Relaxed structures: HfSe2 on Mo0.25W0.75S2

In the stack, the two sheets are strained by up to about 3% to share a cell.

The stack (Hf19Mo7S56Se38W21), relaxed in r2SCAN+rVV10:
141
Lattice="16.5783 0 0 8.2892 14.3573 0 0 0 23.6759" pbc="T T F"
S 3.553 0.684 6.988
S 11.843 0.682 6.987
S 8.881 1.708 6.985
S 17.17 1.711 6.985
S 5.921 2.733 6.985
S 14.21 2.735 6.989
S 2.959 3.76 6.987
S 11.25 3.761 6.985
S 8.289 4.786 6.983
S 16.58 4.785 6.985
S 5.329 5.812 6.986
S 13.617 5.811 6.986
S 10.658 6.837 6.986
S 18.948 6.836 6.987
S 7.696 7.863 6.986
S 15.987 7.863 6.983
S 13.024 8.887 6.988
S 21.316 8.887 6.987
S 10.066 9.914 6.987
S 18.354 9.915 6.984
S 7.105 10.938 6.987
S 15.394 10.938 6.985
S 12.433 11.964 6.985
S 20.723 11.965 6.985
S 9.475 12.989 6.984
S 17.763 12.991 6.989
S 14.803 14.016 6.987
S 23.09 14.015 6.984
Mo -0.001 0 8.557
W 8.286 0.005 8.562
W 5.334 1.026 8.562
W 13.616 1.02 8.562
W 2.364 2.056 8.562
Mo 10.659 2.052 8.561
W 7.696 3.07 8.557
W 15.991 3.078 8.562
Mo 4.736 4.101 8.562
W 13.022 4.106 8.562
W 10.07 5.13 8.559
W 18.353 5.122 8.563
W 7.1 6.157 8.56
Mo 15.395 6.152 8.561
W 4.151 7.18 8.562
W 12.431 7.172 8.563
Mo 9.473 8.205 8.563
W 17.76 8.209 8.557
W 6.511 9.225 8.562
W 14.807 9.23 8.559
W 11.839 10.26 8.564
Mo 20.131 10.255 8.562
W 8.888 11.282 8.559
W 17.167 11.276 8.56
Mo 14.21 12.306 8.563
W 22.495 12.308 8.561
W 11.249 13.327 8.561
W 19.545 13.333 8.565
S 3.55 0.685 10.137
S 11.843 0.683 10.142
S 8.885 1.712 10.133
S 17.167 1.709 10.136
S 5.925 2.731 10.136
S 14.209 2.733 10.139
S 2.959 3.76 10.144
S 11.248 3.765 10.136
S 8.287 4.784 10.125
S 16.582 4.787 10.141
S 5.329 5.809 10.139
S 13.618 5.811 10.141
S 10.655 6.837 10.14
S 18.948 6.841 10.134
S 7.695 7.861 10.14
S 15.989 7.863 10.128
S 13.027 8.885 10.138
S 21.315 8.888 10.142
S 10.068 9.917 10.141
S 18.35 9.915 10.132
S 7.109 10.939 10.134
S 15.393 10.935 10.135
S 12.432 11.965 10.142
S 20.723 11.964 10.143
S 9.473 12.992 10.128
S 17.761 12.99 10.14
S 14.804 14.017 10.141
S 23.091 14.011 10.132
Se 14.706 0.426 13.585
Se 8.159 1.175 13.583
Se 1.623 1.934 13.581
Se 11.654 2.686 13.581
Se 5.106 3.447 13.581
Se 15.143 4.2 13.579
Se 8.602 4.957 13.588
Se 18.632 5.708 13.58
Se 12.09 6.467 13.578
Se 5.546 7.224 13.579
Se 15.576 7.98 13.588
Se 9.036 8.733 13.579
Se 19.073 9.487 13.584
Se 12.524 10.246 13.578
Se 22.557 11.001 13.581
Se 16.019 11.759 13.582
Se 9.471 12.509 13.588
Se 19.506 13.268 13.577
Se 12.963 14.022 13.579
Hf 0.31 0.17 15.117
Hf 10.345 0.925 15.117
Hf 3.8 1.681 15.118
Hf 13.834 2.437 15.119
Hf 7.29 3.192 15.118
Hf 17.325 3.948 15.118
Hf 10.781 4.704 15.118
Hf 4.236 5.459 15.117
Hf 14.271 6.215 15.118
Hf 7.726 6.971 15.118
Hf 17.761 7.727 15.118
Hf 11.217 8.482 15.117
Hf 21.251 9.238 15.119
Hf 14.706 9.993 15.118
Hf 8.163 10.749 15.118
Hf 18.197 11.505 15.117
Hf 11.653 12.26 15.118
Hf 21.687 13.016 15.118
Hf 15.143 13.772 15.119
Se 12.525 0.674 16.656
Se 5.981 1.43 16.657
Se 16.016 2.184 16.656
Se 9.472 2.94 16.655
Se 2.927 3.696 16.656
Se 12.962 4.452 16.656
Se 6.417 5.207 16.655
Se 16.452 5.963 16.655
Se 9.908 6.72 16.655
Se 19.942 7.474 16.656
Se 13.397 8.23 16.656
Se 6.855 8.986 16.656
Se 16.889 9.742 16.655
Se 10.345 10.496 16.656
Se 20.378 11.254 16.656
Se 13.834 12.008 16.656
Se 23.869 12.764 16.655
Se 17.325 13.52 16.656
Se 10.78 14.276 16.655
